Relaxed structures: Pnnm RuSb2(010) on R-3m CdCl2(0001)

2 cells of RuSb2(010) on 3 of CdCl2(0001), with [101] along [10-10]; the film is strained by +3.9% and −3.4% in the plane and +0.6% along its normal. The learned potential PET-MAD placed the film on the substrate, for up to three pairs of terminations. DFT then relaxed up to 6 Å on each side of the interface, with the rest of the substrate held and the rest of the film rigid, and the same atoms of each slab alone.

The interface (12 Cd, 24 Cl, 14 Ru and 28 Sb atoms), relaxed in r2SCAN+rVV10:
78
Lattice="0 6.6513 0 -5.7602 -3.3256 0 0 0 60.48" pbc="T T F"
Cl -3.843 -2.219 7.395
Cl -1.923 1.106 7.395
Cl -0.003 4.432 7.395
Cd -3.842 -0.001 8.838
Cd -0.002 -0.001 8.838
Cd -1.922 3.325 8.838
Cl -1.923 -1.109 10.274
Cl -3.843 2.217 10.274
Cl -0.003 2.217 10.274
Cl -3.84 0 13.236
Cl 0 0 13.236
Cl -1.92 3.326 13.236
Cd -1.92 -1.109 14.675
Cd -3.84 2.217 14.675
Cd 0 2.217 14.675
Cl -3.84 -2.217 16.114
Cl -1.92 1.109 16.114
Cl 0 4.434 16.114
Cl -1.92 -1.109 19.028
Cl -3.84 2.217 19.028
Cl 0 2.217 19.028
Cd -3.84 -2.217 20.467
Cd -1.92 1.109 20.467
Cd 0 4.434 20.467
Cl -3.84 0 21.906
Cl 0 0 21.906
Cl -1.92 3.326 21.906
Cl -1.902 1.127 24.796
Cl -3.845 4.425 24.805
Cl -0.028 4.432 24.808
Cd -3.854 -0.003 26.186
Cd -0.004 0.016 26.241
Cd -1.913 3.323 26.269
Cl -1.942 -1.072 27.647
Cl -3.836 2.194 27.632
Cl -5.748 -1.108 27.716
Sb -5.747 2.158 30.844
Sb -2.842 3.836 30.851
Ru -5.163 -2.15 31.987
Ru -2.294 -0.468 32.002
Sb -4.678 0.327 32.803
Sb -1.788 1.992 32.807
Sb -4.666 3.642 34.285
Sb -1.788 5.309 34.291
Ru -5.201 1.241 35.236
Ru -2.318 2.905 35.237
Sb -5.732 -1.164 36.199
Sb -2.852 0.499 36.199
Sb -5.733 2.167 37.642
Sb -2.853 3.83 37.642
Ru -5.208 -2.07 38.604
Ru -2.328 -0.407 38.604
Sb -4.68 0.35 39.568
Sb -1.8 2.013 39.568
Sb -4.678 3.67 41.008
Sb -1.797 5.333 41.008
Ru -5.206 1.255 41.976
Ru -2.326 2.918 41.976
Sb -5.732 -1.164 42.937
Sb -2.852 0.499 42.937
Sb -5.733 2.167 44.38
Sb -2.853 3.83 44.38
Ru -5.208 -2.07 45.341
Ru -2.328 -0.407 45.341
Sb -4.68 0.35 46.305
Sb -1.8 2.013 46.305
Sb -4.678 3.67 47.745
Sb -1.797 5.333 47.745
Ru -5.211 1.263 48.72
Ru -2.331 2.926 48.72
Sb -5.736 -1.147 49.659
Sb -2.856 0.516 49.659
Sb -5.734 2.18 51.164
Sb -2.854 3.842 51.164
Ru -5.244 -1.999 51.981
Ru -2.364 -0.336 51.981
Sb -4.674 0.345 53.141
Sb -1.794 2.008 53.141

The strained slab of Pnnm RuSb2(010) alone (14 Ru and 28 Sb atoms), relaxed in r2SCAN+rVV10:
42
Lattice="0 6.6513 0 -5.7602 -3.3256 0 0 0 35.84" pbc="T T F"
Sb -5.734 2.168 6.773
Sb -2.855 3.831 6.776
Ru -5.168 -2.137 7.939
Ru -2.288 -0.474 7.938
Sb -4.676 0.335 8.746
Sb -1.795 1.997 8.748
Sb -4.669 3.649 10.233
Sb -1.789 5.311 10.233
Ru -5.202 1.247 11.182
Ru -2.323 2.909 11.183
Sb -5.735 -1.158 12.146
Sb -2.855 0.505 12.146
Sb -5.737 2.173 13.589
Sb -2.857 3.836 13.589
Ru -5.211 -2.064 14.551
Ru -2.331 -0.401 14.551
Sb -4.684 0.355 15.514
Sb -1.804 2.018 15.514
Sb -4.681 3.676 16.955
Sb -1.801 5.339 16.955
Ru -5.21 1.261 17.922
Ru -2.33 2.924 17.922
Sb -5.735 -1.158 18.883
Sb -2.855 0.505 18.883
Sb -5.737 2.173 20.326
Sb -2.857 3.836 20.326
Ru -5.211 -2.064 21.288
Ru -2.331 -0.401 21.288
Sb -4.684 0.355 22.251
Sb -1.804 2.018 22.251
Sb -4.681 3.676 23.692
Sb -1.801 5.339 23.692
Ru -5.214 1.269 24.667
Ru -2.334 2.932 24.667
Sb -5.739 -1.141 25.605
Sb -2.859 0.521 25.605
Sb -5.738 2.185 27.111
Sb -2.858 3.848 27.111
Ru -5.247 -1.993 27.928
Ru -2.367 -0.33 27.928
Sb -4.677 0.351 29.087
Sb -1.797 2.014 29.087
